Relaxed crystal structures

Sc8RuCu2 (C2/m), relaxed in r2SCAN:
{"group": "C2/m", "cell": {"a": 15.824, "b": 4.756, "c": 6.267, "beta": 109.43}, "sites": [["Sc", "4i", 0.0955, 0, 0.4428], ["Sc", "4i", 0.1684, 0, 0.9721], ["Sc", "4i", 0.3068, 0, 0.6963], ["Sc", "4i", 0.4695, 0, 0.2056], ["Ru", "2a", 0, 0, 0], ["Cu", "4i", 0.3187, 0, 0.2975]]}

Sc6Cu5Ge (Immm), relaxed in r2SCAN:
{"group": "Immm", "cell": {"a": 4.588, "b": 6.514, "c": 13.85}, "sites": [["Sc", "4g", 0, 0.2453, 0], ["Sc", "8l", 0, 0.2526, 0.3315], ["Cu", "2b", 0, 0.5, 0.5], ["Cu", "4i", 0, 0, 0.1657], ["Cu", "4j", 0.5, 0, 0.3282], ["Ge", "2c", 0.5, 0.5, 0]]}

Sc2Mg2Cu (I4/mmm), relaxed in r2SCAN:
{"group": "I4/mmm", "cell": {"a": 3.282, "c": 19.213}, "sites": [["Sc", "4e", 0, 0, 0.4196], ["Mg", "4e", 0, 0, 0.1972], ["Cu", "2a", 0, 0, 0]]}
